Relaxed crystal structures

Zn4Sn3TaN8 (Cm), relaxed in r2SCAN:
{"group": "Cm", "cell": {"a": 11.595, "b": 6.81, "c": 7.984, "beta": 136.67}, "sites": [["Ta", "2a", 0.1667, 0, 0], ["Sn", "2a", 0.6736, 0, 0.0092], ["Sn", "2a", 0.5924, 0, 0.5015], ["Sn", "2a", 0.0972, 0, 0.5078], ["Zn", "4b", 0.4235, 0.254, 0.007], ["Zn", "4b", 0.3392, 0.2525, 0.501], ["N", "2a", 0.3494, 0, 0.3574], ["N", "2a", 0.867, 0, 0.3896], ["N", "2a", 0.7788, 0, 0.8814], ["N", "2a", 0.2766, 0, 0.8962], ["N", "4b", 0.6142, 0.2497, 0.3784], ["N", "4b", 0.5307, 0.2592, 0.8825]]}

Sc7Hf2TaN10 (P2/m), relaxed in r2SCAN:
{"group": "P2/m", "cell": {"a": 7.096, "b": 4.469, "c": 7.083, "beta": 90.03}, "sites": [["Ta", "1a", 0, 0, 0], ["Sc", "1h", 0.5, 0.5, 0.5], ["Hf", "2m", 0.2017, 0, 0.4013], ["Sc", "2m", 0.5998, 0, 0.197], ["Sc", "2n", 0.6987, 0.5, 0.9022], ["Sc", "2n", 0.1018, 0.5, 0.7048], ["N", "1b", 0, 0.5, 0], ["N", "1g", 0.5, 0, 0.5], ["N", "2m", 0.2935, 0, 0.1027], ["N", "2m", 0.9018, 0, 0.2979], ["N", "2n", 0.8004, 0.5, 0.6006], ["N", "2n", 0.3993, 0.5, 0.8013]]}

Sc8Hf3TaN12 (C2/m), relaxed in r2SCAN:
{"group": "C2/m", "cell": {"a": 5.494, "b": 9.517, "c": 10.524, "beta": 100.01}, "sites": [["Ta", "2a", 0, 0, 0], ["Sc", "4g", 0, 0.3334, 0], ["Sc", "4i", 0.7474, 0, 0.2469], ["Sc", "8j", 0.7497, 0.3325, 0.2467], ["Hf", "2d", 0, 0.5, 0.5], ["Hf", "4h", 0, 0.1667, 0.5], ["N", "4i", 0.3643, 0, 0.1212], ["N", "8j", 0.3785, 0.3381, 0.1212], ["N", "4i", 0.1257, 0, 0.3765], ["N", "8j", 0.1255, 0.3333, 0.3768]]}

Sc8Hf3TaN12 (P63/mmc), relaxed in r2SCAN:
{"group": "P6_3/mmc", "cell": {"a": 3.162, "c": 62.602}, "sites": [["Hf", "2a", 0, 0, 0], ["N", "4f", "1/3", "2/3", 0.0204], ["Sc", "4f", "1/3", "2/3", 0.5422], ["N", "4e", 0, 0, 0.0626], ["Sc", "4f", "1/3", "2/3", 0.0829], ["N", "4f", "1/3", "2/3", 0.6047], ["Hf", "4e", 0, 0, 0.1251], ["N", "4f", "1/3", "2/3", 0.1456], ["Sc", "4f", "1/3", "2/3", 0.6672], ["N", "4e", 0, 0, 0.1877], ["Sc", "4f", "1/3", "2/3", 0.2084], ["N", "4f", "1/3", "2/3", 0.7291], ["Ta", "2b", 0, 0, 0.25]]}

Sc8Hf3TaN12 (C2), relaxed in r2SCAN:
{"group": "C2", "cell": {"a": 5.493, "b": 9.516, "c": 10.53, "beta": 100.02}, "sites": [["Ta", "2a", 0, -0.0001, 0], ["Hf", "2a", 0, 0.3333, 0], ["Sc", "2a", 0, 0.6667, 0], ["Sc", "2b", 0, 0.4999, 0.5], ["Hf", "2b", 0, 0.1669, 0.5], ["Hf", "2b", 0, 0.8332, 0.5], ["Sc", "4c", 0.7473, 0.0007, 0.2484], ["Sc", "4c", 0.7491, 0.3333, 0.2482], ["Sc", "4c", 0.7513, 0.6659, 0.2482], ["N", "4c", 0.3685, -0.001, 0.1214], ["N", "4c", 0.375, 0.3366, 0.1215], ["N", "4c", 0.3781, 0.6644, 0.1214], ["N", "4c", 0.1219, 0, 0.3763], ["N", "4c", 0.1272, 0.3316, 0.3769], ["N", "4c", 0.1272, 0.6683, 0.3771]]}
